Relaxed structures from a DFT study of B on Si's site in Si2N2O (Cmc21)

They can include metastable forms and reference structures, such as a clean host or a free molecule. Learned potentials proposed many of the starting structures, and made any amorphous part.

A periodic cell (BN64O32Si63, charge +1, net moment 2 μB), relaxed in HSE06:
160
Lattice="-4.4433 -8.2584 -9.7141 4.4433 8.2584 -9.7141 13.33 2.7528 0" pbc="T T T"
N 6.413 2.07 -17.762
N 11.383 2.074 -17.752
N 1.949 -0.668 -17.747
O 8.899 1.114 -17.245
O 13.325 3.905 -17.222
Si 1.572 0.842 -16.989
Si 7.319 0.821 -17
Si 10.473 0.826 -16.997
Si 11.751 3.587 -16.989
N 2.513 3.436 -15.351
N 2.49 -2.056 -15.325
N 1.941 0.713 -15.309
N 6.929 0.679 -15.328
N 10.856 0.666 -15.334
N 6.379 3.423 -15.333
N 11.35 3.424 -15.326
O 0.003 -1.124 -14.794
O 8.889 -1.14 -14.816
O 4.425 1.605 -14.773
O 8.852 4.375 -14.753
Si 1.577 -0.805 -14.568
Si 7.315 -0.828 -14.57
Si 10.463 -0.834 -14.57
Si 6.003 1.92 -14.566
Si 11.755 1.924 -14.566
Si 7.266 4.674 -14.555
Si 10.436 4.67 -14.561
Si 2.863 1.953 -14.538
N 2.479 -3.409 -12.9
N 6.391 -3.446 -12.899
N 6.934 -0.679 -12.899
N 10.837 -0.681 -12.899
N 1.98 -0.631 -12.902
N 6.345 2.077 -12.885
N 11.37 2.07 -12.897
N 2.451 2.186 -12.864
N 6.79 4.826 -12.903
N 10.832 4.819 -12.896
N 15.404 7.493 -12.873
O 0.007 -4.384 -12.393
O 4.448 -1.61 -12.377
O 8.871 1.15 -12.39
O 13.319 3.902 -12.372
O 8.839 6.574 -12.392
O 4.267 3.826 -12.265
Si 1.568 0.873 -12.155
B 2.888 3.483 -12.179
Si -1.569 -4.678 -12.145
Si 1.583 -4.671 -12.144
Si 2.872 -1.904 -12.146
Si 6.02 -1.929 -12.143
Si 7.296 0.838 -12.145
Si 10.444 0.827 -12.144
Si 5.883 3.571 -12.124
Si 11.745 3.576 -12.139
Si 7.257 6.313 -12.144
Si 10.417 6.312 -12.14
N 2.457 3.404 -10.604
N -1.94 -4.824 -10.472
N 1.956 -4.821 -10.472
N 6.921 -4.836 -10.474
N 2.488 -2.056 -10.475
N 6.402 -2.075 -10.473
N 1.938 0.699 -10.478
N 6.936 0.681 -10.468
N 10.826 0.68 -10.472
N 6.355 3.445 -10.466
N 11.365 3.432 -10.467
N 6.916 6.187 -10.466
N 10.815 6.182 -10.469
N 11.405 8.936 -10.467
N 15.307 8.929 -10.463
O 0.013 -6.656 -9.957
O 4.441 -3.886 -9.965
O -0.011 -1.133 -9.959
O 4.455 1.638 -9.954
O 8.866 4.353 -9.956
O 4.447 7.124 -9.95
O 13.34 7.071 -9.991
O 8.89 -1.151 -9.95
Si -1.561 -6.335 -9.72
Si 1.585 -6.331 -9.717
Si 2.869 -3.569 -9.719
Si 6.011 -3.576 -9.715
Si 1.557 -0.828 -9.715
Si 7.319 -0.83 -9.714
Si 10.462 -0.831 -9.719
Si 2.894 1.873 -9.714
Si 6.041 1.933 -9.706
Si 11.744 1.925 -9.716
Si 7.295 4.682 -9.716
Si 10.438 4.671 -9.711
Si 6.022 7.442 -9.705
Si 11.748 7.415 -9.72
Si 14.879 7.456 -9.712
Si 16.216 10.199 -9.698
N 1.952 -0.672 -8.05
N 2.481 2.083 -8.069
N 15.306 7.571 -8.067
N -1.946 -6.187 -8.05
N 2.498 -3.428 -8.046
N 6.387 -3.435 -8.043
N 6.94 -0.684 -8.04
N 10.845 -0.683 -8.045
N 6.41 2.071 -8.035
N 11.383 2.068 -8.037
N 6.934 4.833 -8.039
N 10.826 4.82 -8.042
N 11.394 7.567 -8.047
O 0.014 -4.366 -7.549
O 4.443 -1.6 -7.512
O 8.896 1.132 -7.509
O 4.45 3.88 -7.538
O 13.325 3.905 -7.518
O 8.888 6.659 -7.523
Si -1.554 -4.683 -7.311
Si 1.585 -4.682 -7.294
Si 2.869 -1.923 -7.283
Si 6.016 -1.926 -7.284
Si 1.567 0.83 -7.288
Si 7.321 0.819 -7.28
Si 10.468 0.82 -7.288
Si 2.883 3.572 -7.283
Si 6.029 3.582 -7.282
Si 11.75 3.581 -7.287
Si 7.314 6.342 -7.283
Si 10.458 6.33 -7.285
N 2.475 -2.077 -5.617
N 6.404 -2.087 -5.614
N 1.964 0.681 -5.624
N 6.955 0.668 -5.605
N 10.84 0.663 -5.6
N 2.496 3.425 -5.62
N 6.399 3.436 -5.611
N 11.363 3.427 -5.614
N 10.843 6.182 -5.614
O -0.004 -1.133 -5.105
O 4.46 1.608 -5.076
O 8.88 4.371 -5.09
O 8.902 -1.169 -4.955
Si 10.481 -0.858 -4.894
Si 1.573 -0.823 -4.863
Si 2.882 1.921 -4.854
Si 6.037 1.925 -4.853
Si 11.757 1.928 -4.87
Si 7.307 4.694 -4.855
Si 10.452 4.681 -4.858
Si 7.299 -0.843 -4.836
N 1.939 -0.673 -3.191
N 6.872 -0.686 -3.181
N 11.387 2.04 -3.185
N 2.487 2.075 -3.189
N 6.446 2.083 -3.185
O 8.913 0.982 -2.685
O 13.326 3.887 -2.664
Si 1.574 0.83 -2.429
Si 7.305 0.801 -2.429
Si 10.486 0.82 -2.406
Si 11.759 3.576 -2.425
N 1.955 0.683 -0.759

A periodic cell (BN64O32Si63, net moment 1 μB), relaxed in HSE06:
160
Lattice="-4.4433 -8.2584 -9.7141 4.4433 8.2584 -9.7141 13.33 2.7528 0" pbc="T T T"
N 1.934 -0.673 -17.875
N 6.409 2.076 -17.753
N 11.436 2.064 -17.754
O 8.91 1.149 -17.242
O 13.334 3.926 -17.224
Si 1.576 0.799 -17.051
Si 7.335 0.833 -16.998
Si 10.488 0.832 -17.006
Si 11.771 3.581 -16.995
N 2.472 -2.065 -15.364
N 1.963 0.663 -15.366
N 6.948 0.686 -15.326
N 10.841 0.674 -15.326
N 2.49 3.429 -15.333
N 6.392 3.438 -15.322
N 11.366 3.432 -15.324
O -0.008 -1.133 -14.803
O 8.886 -1.148 -14.803
O 4.446 1.608 -14.8
O 8.877 4.375 -14.79
Si 1.569 -0.824 -14.588
Si 7.313 -0.827 -14.572
Si 10.462 -0.834 -14.568
Si 2.862 1.913 -14.591
Si 6.019 1.925 -14.572
Si 11.75 1.925 -14.568
Si 7.304 4.687 -14.568
Si 10.455 4.682 -14.568
N 2.477 -3.42 -12.914
N 6.399 -3.433 -12.897
N 1.948 -0.675 -12.912
N 6.929 -0.678 -12.899
N 10.844 -0.696 -12.896
N 2.475 2.069 -12.916
N 6.411 2.078 -12.9
N 11.367 2.071 -12.896
N 6.928 4.843 -12.883
N 10.82 4.836 -12.891
N 15.298 7.582 -12.902
O -0.002 -4.385 -12.37
O 4.44 -1.613 -12.38
O 8.892 1.13 -12.372
O 4.446 3.879 -12.386
O 13.313 3.894 -12.36
Si 2.868 3.57 -12.153
Si 6.017 3.576 -12.15
Si 7.285 6.363 -12.157
O 8.868 6.668 -12.243
Si -1.577 -4.706 -12.132
Si 1.578 -4.676 -12.144
Si 2.863 -1.921 -12.149
Si 6.014 -1.928 -12.139
Si 1.562 0.826 -12.148
Si 7.318 0.822 -12.142
Si 10.466 0.81 -12.14
Si 11.736 3.579 -12.138
Si 10.468 6.344 -12.12
N -1.971 -4.871 -10.468
N 1.961 -4.823 -10.472
N 6.973 -4.831 -10.459
N 2.489 -2.073 -10.475
N 6.396 -2.075 -10.469
N 1.955 0.677 -10.478
N 6.934 0.689 -10.47
N 10.85 0.657 -10.471
N 2.498 3.425 -10.479
N 11.333 3.422 -10.47
N 6.39 3.457 -10.47
N 10.898 6.189 -10.465
N 11.386 8.943 -10.464
N 15.407 8.939 -10.471
N 6.82 6.259 -10.429
O 0.012 -6.65 -9.952
O 4.455 -3.897 -9.956
O -0.007 -1.123 -9.957
O 8.883 -1.139 -9.951
O 4.445 1.616 -9.951
O 8.865 4.504 -9.982
O 13.372 7.179 -9.954
O 4.604 7.186 -9.929
Si -1.574 -6.391 -9.71
Si 1.579 -6.329 -9.711
Si 2.881 -3.579 -9.717
Si 6.033 -3.595 -9.712
Si 10.463 -0.853 -9.714
Si 1.57 -0.827 -9.718
Si 7.311 -0.827 -9.713
Si 2.866 1.923 -9.717
Si 6.013 1.928 -9.708
Si 11.746 1.918 -9.713
Si 7.291 4.68 -9.68
Si 10.466 4.701 -9.711
Si 11.793 7.448 -9.704
B 5.985 7.538 -9.668
Si 14.955 7.451 -9.714
Si 16.348 10.188 -9.705
N -1.94 -6.194 -8.045
N 2.497 -3.431 -8.043
N 6.392 -3.439 -8.037
N 1.945 -0.68 -8.045
N 6.929 -0.681 -8.043
N 10.84 -0.689 -8.044
N 2.487 2.07 -8.045
N 6.402 2.076 -8.044
N 11.372 2.07 -8.042
N 6.933 4.82 -8.03
N 10.821 4.827 -8.039
N 11.395 7.579 -8.035
N 15.304 7.577 -8.037
O 0.004 -4.364 -7.522
O 4.441 -1.606 -7.517
O 8.886 1.136 -7.53
O 4.444 3.879 -7.517
O 13.321 3.897 -7.525
O 8.872 6.658 -7.545
Si -1.571 -4.69 -7.292
Si 1.577 -4.676 -7.286
Si 2.867 -1.923 -7.288
Si 6.014 -1.93 -7.286
Si 1.566 0.828 -7.289
Si 7.314 0.824 -7.285
Si 10.459 0.818 -7.289
Si 2.871 3.57 -7.275
Si 6.015 3.576 -7.274
Si 11.746 3.581 -7.287
Si 10.444 6.345 -7.287
Si 7.275 6.374 -7.336
N 2.483 -2.069 -5.614
N 6.39 -2.071 -5.611
N 1.949 0.68 -5.619
N 6.936 0.68 -5.614
N 10.831 0.678 -5.616
N 2.492 3.419 -5.603
N 6.393 3.43 -5.61
N 11.366 3.437 -5.617
N 10.827 6.193 -5.615
O -0.013 -1.139 -5.113
O 8.885 -1.145 -5.078
O 4.445 1.602 -5.072
O 8.879 4.377 -5.092
Si 1.556 -0.821 -4.87
Si 7.311 -0.827 -4.854
Si 10.462 -0.83 -4.856
Si 11.745 1.93 -4.862
Si 7.303 4.695 -4.874
Si 10.453 4.684 -4.855
Si 2.867 1.911 -4.836
Si 6.021 1.924 -4.848
N 1.931 -0.682 -3.199
N 6.92 -0.669 -3.184
N 2.492 2.038 -3.16
N 6.422 2.078 -3.183
N 11.386 2.081 -3.19
O 8.916 1.124 -2.616
O 13.341 3.898 -2.645
Si 1.571 0.796 -2.368
Si 7.332 0.833 -2.417
Si 10.502 0.829 -2.41
Si 11.768 3.583 -2.42
N 1.977 0.575 -0.708

A periodic cell (BN64O32Si63, charge -1), relaxed in HSE06:
160
Lattice="-4.4433 -8.2584 -9.7141 4.4433 8.2584 -9.7141 13.33 2.7528 0" pbc="T T T"
N 1.931 -0.679 -17.875
N 6.409 2.078 -17.753
N 11.425 2.066 -17.754
O 8.905 1.143 -17.237
O 13.328 3.931 -17.218
Si 1.572 0.784 -17.067
Si 7.329 0.83 -16.998
Si 10.486 0.832 -17.009
Si 11.768 3.578 -16.996
N 2.474 -2.066 -15.365
N 1.959 0.664 -15.371
N 6.94 0.687 -15.326
N 10.842 0.674 -15.328
N 2.487 3.43 -15.335
N 6.398 3.443 -15.317
N 11.364 3.431 -15.325
O -0.008 -1.134 -14.799
O 8.885 -1.141 -14.8
O 4.444 1.614 -14.802
O 8.878 4.376 -14.793
Si 1.573 -0.824 -14.595
Si 7.31 -0.824 -14.571
Si 10.462 -0.833 -14.569
Si 2.858 1.912 -14.596
Si 6.018 1.934 -14.566
Si 11.749 1.926 -14.569
Si 10.454 4.681 -14.566
Si 7.306 4.696 -14.543
N 2.476 -3.423 -12.917
N 6.398 -3.434 -12.897
N 1.95 -0.677 -12.916
N 6.925 -0.677 -12.899
N 10.846 -0.692 -12.897
N 2.471 2.069 -12.92
N 6.406 2.082 -12.896
N 11.366 2.072 -12.897
N 6.928 4.849 -12.872
N 10.831 4.834 -12.895
N 15.292 7.582 -12.901
O -0.003 -4.384 -12.372
O 4.439 -1.615 -12.376
O 8.889 1.126 -12.374
O 4.441 3.872 -12.395
O 13.316 3.886 -12.359
O 8.869 6.653 -12.34
Si 2.861 -1.924 -12.153
Si 1.566 0.824 -12.151
Si 2.868 3.57 -12.154
Si -1.58 -4.708 -12.133
Si 1.577 -4.678 -12.146
Si 6.015 -1.929 -12.139
Si 7.312 0.829 -12.14
Si 10.464 0.812 -12.141
Si 6.018 3.592 -12.134
Si 11.737 3.581 -12.136
Si 10.443 6.343 -12.131
Si 7.277 6.368 -12.068
N -1.968 -4.865 -10.469
N 1.961 -4.825 -10.475
N 6.962 -4.833 -10.462
N 2.483 -2.075 -10.478
N 6.396 -2.077 -10.469
N 1.959 0.675 -10.48
N 6.932 0.684 -10.469
N 10.848 0.66 -10.471
N 2.492 3.422 -10.48
N 11.338 3.427 -10.469
N 6.386 3.454 -10.464
N 10.865 6.187 -10.469
N 11.38 8.941 -10.465
N 15.391 8.941 -10.467
N 6.865 6.279 -10.415
O 4.45 -3.892 -9.956
O -0.008 -1.123 -9.955
O 8.849 4.429 -9.97
O 13.359 7.17 -9.954
O 0.006 -6.641 -9.946
O 8.883 -1.138 -9.947
O 4.448 1.61 -9.944
O 4.592 7.194 -9.918
Si -1.592 -6.404 -9.718
Si 1.571 -6.331 -9.711
Si 2.876 -3.58 -9.717
Si 6.032 -3.598 -9.714
Si 10.465 -0.853 -9.716
Si 1.57 -0.827 -9.718
Si 7.309 -0.826 -9.714
Si 2.872 1.922 -9.717
Si 6.023 1.944 -9.714
Si 11.743 1.924 -9.716
Si 10.426 4.691 -9.716
Si 7.26 4.765 -9.721
Si 11.775 7.438 -9.71
B 6.034 7.461 -9.712
Si 14.945 7.45 -9.717
Si 16.36 10.187 -9.705
N -1.946 -6.195 -8.047
N 2.493 -3.431 -8.045
N 6.388 -3.441 -8.038
N 1.947 -0.682 -8.046
N 6.929 -0.683 -8.043
N 10.844 -0.687 -8.046
N 2.483 2.068 -8.046
N 6.4 2.071 -8.042
N 11.369 2.071 -8.044
N 6.931 4.824 -8.039
N 10.819 4.827 -8.044
N 11.39 7.577 -8.037
N 15.298 7.574 -8.039
O 0.004 -4.367 -7.515
O 4.44 -1.61 -7.516
O 8.886 1.127 -7.522
O 4.443 3.872 -7.514
O 13.32 3.892 -7.524
O 8.873 6.659 -7.525
Si 7.27 6.373 -7.351
Si -1.573 -4.697 -7.295
Si 1.578 -4.676 -7.278
Si 2.865 -1.926 -7.281
Si 6.014 -1.932 -7.286
Si 1.566 0.825 -7.285
Si 7.31 0.824 -7.287
Si 10.461 0.817 -7.288
Si 2.871 3.568 -7.278
Si 6.025 3.584 -7.29
Si 11.742 3.583 -7.29
Si 10.44 6.341 -7.288
N 2.482 -2.07 -5.613
N 6.395 -2.073 -5.613
N 1.952 0.677 -5.618
N 6.932 0.678 -5.615
N 10.839 0.679 -5.616
N 2.487 3.419 -5.606
N 6.396 3.43 -5.616
N 11.366 3.436 -5.619
N 10.834 6.19 -5.615
O -0.005 -1.133 -5.107
O 8.886 -1.137 -5.083
O 4.443 1.61 -5.072
O 8.88 4.377 -5.089
Si 7.31 -0.826 -4.852
Si 10.464 -0.828 -4.857
Si 6.019 1.928 -4.854
Si 11.754 1.931 -4.86
Si 7.302 4.697 -4.881
Si 10.455 4.684 -4.855
Si 1.569 -0.823 -4.847
Si 2.862 1.912 -4.834
N 1.942 -0.68 -3.189
N 6.929 -0.674 -3.182
N 2.483 2.046 -3.164
N 6.42 2.077 -3.187
N 11.382 2.081 -3.191
O 13.337 3.902 -2.661
O 8.912 1.128 -2.617
Si 1.569 0.788 -2.362
Si 7.329 0.828 -2.418
Si 10.498 0.831 -2.407
Si 11.771 3.582 -2.419
N 1.957 0.588 -0.712

A periodic cell (BN64O32Si63, charge +1, net moment 2 μB), relaxed in DD-r2SCAN (31.1% exact exchange):
160
Lattice="-4.4162 -8.2106 -9.6588 4.4162 8.2106 -9.6588 13.2486 2.7369 0" pbc="T T T"
N 6.369 2.056 -17.66
N 1.931 -0.665 -17.645
N 11.319 2.062 -17.649
O 8.845 1.111 -17.153
O 13.244 3.887 -17.127
Si 1.562 0.838 -16.892
Si 7.276 0.817 -16.904
Si 10.409 0.824 -16.9
Si 11.681 3.569 -16.892
N 2.503 3.419 -15.261
N 2.479 -2.043 -15.238
N 1.925 0.71 -15.221
N 6.894 0.679 -15.241
N 10.783 0.665 -15.245
N 6.335 3.406 -15.246
N 11.285 3.408 -15.238
O 0.002 -1.119 -14.717
O 8.835 -1.136 -14.735
O 4.4 1.595 -14.703
O 8.797 4.348 -14.672
Si 1.565 -0.801 -14.486
Si 7.271 -0.822 -14.488
Si 10.397 -0.829 -14.487
Si 2.849 1.939 -14.453
Si 5.966 1.909 -14.485
Si 11.683 1.913 -14.484
Si 7.222 4.647 -14.473
Si 10.371 4.643 -14.479
N 2.47 -3.392 -12.826
N 6.347 -3.425 -12.825
N 6.896 -0.675 -12.826
N 10.765 -0.678 -12.824
N 1.958 -0.634 -12.827
N 6.298 2.064 -12.812
N 11.306 2.056 -12.823
N 2.448 2.161 -12.789
N 6.752 4.798 -12.829
N 10.761 4.791 -12.821
N 15.296 7.457 -12.801
O 0.007 -4.355 -12.326
O 4.42 -1.597 -12.311
O 8.816 1.147 -12.325
O 13.238 3.882 -12.305
O 8.783 6.538 -12.327
O 4.239 3.815 -12.205
Si -1.559 -4.649 -12.076
Si 1.572 -4.643 -12.075
Si 2.853 -1.892 -12.077
Si 5.981 -1.914 -12.075
Si 7.252 0.836 -12.077
Si 10.379 0.824 -12.076
Si 1.559 0.867 -12.088
B 2.877 3.448 -12.113
Si 5.842 3.553 -12.057
Si 11.675 3.557 -12.071
Si 7.212 6.278 -12.076
Si 10.351 6.277 -12.071
N 2.448 3.385 -10.537
N -1.922 -4.793 -10.411
N 1.939 -4.791 -10.412
N 6.885 -4.803 -10.414
N 6.356 -2.059 -10.412
N 2.477 -2.043 -10.414
N 1.917 0.696 -10.416
N 6.9 0.681 -10.408
N 10.753 0.679 -10.411
N 6.308 3.428 -10.406
N 11.3 3.415 -10.407
N 10.742 6.149 -10.409
N 6.879 6.155 -10.406
N 11.341 8.887 -10.406
N 15.205 8.884 -10.402
O 0.013 -6.619 -9.904
O 4.414 -3.866 -9.913
O -0.012 -1.132 -9.907
O 8.835 -1.146 -9.896
O 4.428 1.626 -9.901
O 8.811 4.326 -9.905
O 13.259 7.027 -9.943
O 4.419 7.082 -9.898
Si -1.551 -6.298 -9.665
Si 1.574 -6.295 -9.662
Si 5.974 -3.554 -9.66
Si 2.853 -3.549 -9.664
Si 1.545 -0.825 -9.661
Si 7.275 -0.824 -9.66
Si 10.397 -0.827 -9.663
Si 2.877 1.851 -9.654
Si 6.003 1.922 -9.652
Si 11.672 1.914 -9.662
Si 10.372 4.643 -9.657
Si 7.25 4.655 -9.663
Si 5.984 7.4 -9.65
Si 11.677 7.372 -9.666
Si 14.783 7.42 -9.654
Si 16.119 10.143 -9.643
N -1.929 -6.153 -8.002
N 2.488 -3.41 -7.999
N 6.342 -3.416 -7.997
N 1.934 -0.669 -8.003
N 6.902 -0.681 -7.994
N 10.774 -0.68 -7.997
N 2.472 2.068 -8.019
N 6.365 2.059 -7.989
N 11.319 2.056 -7.991
N 6.896 4.805 -7.993
N 10.753 4.792 -7.996
N 11.331 7.521 -8.001
N 15.208 7.527 -8.02
O 0.014 -4.338 -7.511
O 4.415 -1.587 -7.474
O 8.841 1.129 -7.471
O 4.423 3.86 -7.501
O 13.242 3.887 -7.478
O 8.834 6.624 -7.485
Si -1.543 -4.655 -7.269
Si 1.575 -4.654 -7.253
Si 2.852 -1.911 -7.243
Si 5.977 -1.913 -7.244
Si 1.554 0.825 -7.246
Si 7.277 0.816 -7.239
Si 10.403 0.819 -7.25
Si 2.866 3.553 -7.242
Si 5.991 3.563 -7.242
Si 11.678 3.563 -7.247
Si 7.27 6.307 -7.242
Si 10.393 6.296 -7.245
N 2.464 -2.062 -5.584
N 6.358 -2.072 -5.582
N 1.946 0.68 -5.59
N 6.917 0.667 -5.572
N 10.769 0.664 -5.569
N 2.486 3.409 -5.587
N 6.354 3.418 -5.579
N 11.298 3.411 -5.582
N 10.771 6.151 -5.582
O -0.005 -1.127 -5.08
O 4.432 1.597 -5.052
O 8.825 4.344 -5.066
O 8.845 -1.163 -4.927
Si 10.412 -0.851 -4.877
Si 1.562 -0.818 -4.835
Si 7.252 -0.837 -4.809
Si 2.865 1.91 -4.827
Si 5.998 1.914 -4.827
Si 11.686 1.92 -4.843
Si 7.263 4.666 -4.829
Si 10.387 4.656 -4.831
N 1.921 -0.67 -3.171
N 6.832 -0.683 -3.161
N 11.324 2.032 -3.166
N 2.478 2.062 -3.169
N 6.4 2.07 -3.167
O 8.857 0.979 -2.674
O 13.245 3.872 -2.653
Si 1.564 0.828 -2.416
Si 7.258 0.798 -2.416
Si 10.419 0.832 -2.389
Si 11.689 3.562 -2.412
N 1.938 0.683 -0.754

A periodic cell (BN64O32Si63, net moment 1 μB), relaxed in DD-r2SCAN (31.1% exact exchange):
160
Lattice="-4.4162 -8.2106 -9.6588 4.4162 8.2106 -9.6588 13.2486 2.7369 0" pbc="T T T"
N 1.917 -0.666 -17.768
N 6.365 2.062 -17.653
N 11.373 2.05 -17.652
O 8.856 1.145 -17.149
O 13.251 3.909 -17.131
Si 1.565 0.8 -16.952
Si 7.291 0.829 -16.903
Si 10.424 0.828 -16.911
Si 11.699 3.561 -16.899
N 2.462 -2.051 -15.278
N 1.944 0.663 -15.276
N 6.91 0.684 -15.24
N 10.77 0.671 -15.239
N 2.482 3.413 -15.245
N 6.348 3.419 -15.236
N 11.302 3.414 -15.237
O -0.007 -1.13 -14.724
O 8.832 -1.144 -14.724
O 4.418 1.596 -14.721
O 8.823 4.347 -14.712
Si 1.559 -0.819 -14.506
Si 7.269 -0.823 -14.491
Si 10.397 -0.83 -14.487
Si 2.846 1.903 -14.509
Si 5.981 1.912 -14.492
Si 11.679 1.912 -14.487
Si 7.26 4.657 -14.489
Si 10.391 4.653 -14.487
N 2.467 -3.402 -12.841
N 6.354 -3.416 -12.824
N 1.931 -0.673 -12.838
N 6.892 -0.678 -12.827
N 10.773 -0.694 -12.823
N 2.466 2.055 -12.842
N 6.366 2.062 -12.827
N 11.303 2.057 -12.823
N 6.891 4.811 -12.812
N 10.749 4.806 -12.818
N 15.199 7.536 -12.828
O -0.002 -4.358 -12.307
O 4.413 -1.601 -12.314
O 8.838 1.125 -12.307
O 4.419 3.858 -12.321
O 13.232 3.874 -12.296
O 8.816 6.63 -12.178
Si -1.566 -4.678 -12.065
Si 1.568 -4.648 -12.077
Si 2.847 -1.909 -12.082
Si 5.976 -1.917 -12.072
Si 1.553 0.822 -12.081
Si 7.274 0.817 -12.075
Si 10.402 0.806 -12.072
Si 2.851 3.55 -12.085
Si 5.979 3.554 -12.083
Si 11.666 3.558 -12.071
Si 7.245 6.324 -12.099
Si 10.406 6.308 -12.053
N -1.951 -4.837 -10.408
N 1.944 -4.793 -10.413
N 6.937 -4.802 -10.399
N 2.479 -2.059 -10.415
N 6.352 -2.063 -10.409
N 1.937 0.675 -10.418
N 6.897 0.684 -10.411
N 10.778 0.657 -10.411
N 2.489 3.407 -10.419
N 6.345 3.435 -10.411
N 11.271 3.404 -10.41
N 6.796 6.215 -10.374
N 10.828 6.154 -10.406
N 11.32 8.893 -10.405
N 15.309 8.889 -10.411
O 0.011 -6.613 -9.899
O 4.428 -3.877 -9.906
O -0.006 -1.12 -9.905
O 8.83 -1.135 -9.899
O 4.417 1.602 -9.899
O 8.814 4.471 -9.928
O 4.578 7.136 -9.877
O 13.291 7.137 -9.903
Si -1.565 -6.352 -9.655
Si 1.568 -6.293 -9.658
Si 2.865 -3.56 -9.663
Si 5.996 -3.576 -9.659
Si 1.56 -0.824 -9.665
Si 7.268 -0.825 -9.66
Si 10.399 -0.848 -9.66
Si 2.849 1.911 -9.663
Si 5.975 1.913 -9.656
Si 11.675 1.907 -9.659
Si 10.404 4.672 -9.657
Si 11.722 7.405 -9.651
Si 14.864 7.408 -9.66
Si 16.25 10.128 -9.651
Si 7.251 4.64 -9.624
B 5.94 7.512 -9.606
N -1.922 -6.157 -7.997
N 2.488 -3.414 -7.998
N 6.347 -3.422 -7.991
N 1.929 -0.679 -7.999
N 6.893 -0.679 -7.997
N 10.769 -0.685 -7.998
N 2.477 2.056 -7.999
N 6.357 2.062 -7.999
N 11.308 2.057 -7.996
N 6.894 4.79 -7.986
N 10.752 4.798 -7.994
N 11.33 7.533 -7.99
N 15.205 7.531 -7.991
O 0.005 -4.334 -7.484
O 4.414 -1.594 -7.479
O 8.831 1.132 -7.492
O 4.416 3.858 -7.479
O 13.24 3.876 -7.487
O 8.817 6.618 -7.511
Si -1.56 -4.66 -7.251
Si 7.23 6.338 -7.297
Si 1.566 -4.649 -7.247
Si 2.851 -1.912 -7.248
Si 5.977 -1.918 -7.246
Si 1.556 0.824 -7.249
Si 7.27 0.819 -7.246
Si 10.394 0.815 -7.248
Si 2.853 3.549 -7.235
Si 5.976 3.555 -7.235
Si 11.676 3.561 -7.246
Si 10.379 6.308 -7.248
N 2.473 -2.056 -5.582
N 6.347 -2.058 -5.579
N 1.932 0.677 -5.586
N 6.899 0.677 -5.583
N 10.759 0.677 -5.583
N 2.481 3.401 -5.571
N 6.349 3.412 -5.578
N 11.301 3.419 -5.585
N 10.755 6.159 -5.584
O -0.013 -1.135 -5.089
O 8.831 -1.14 -5.054
O 8.824 4.349 -5.069
O 4.418 1.591 -5.047
Si 1.545 -0.817 -4.844
Si 7.267 -0.823 -4.829
Si 10.398 -0.825 -4.829
Si 2.85 1.899 -4.81
Si 5.983 1.912 -4.822
Si 11.674 1.918 -4.836
Si 7.259 4.667 -4.849
Si 10.388 4.656 -4.829
N 1.915 -0.681 -3.18
N 6.884 -0.667 -3.167
N 6.379 2.064 -3.166
N 11.321 2.067 -3.172
N 2.481 2.025 -3.142
O 8.861 1.12 -2.604
O 13.259 3.876 -2.64
Si 1.559 0.792 -2.355
Si 7.288 0.828 -2.405
Si 10.437 0.825 -2.397
Si 11.697 3.563 -2.409
N 1.952 0.584 -0.703
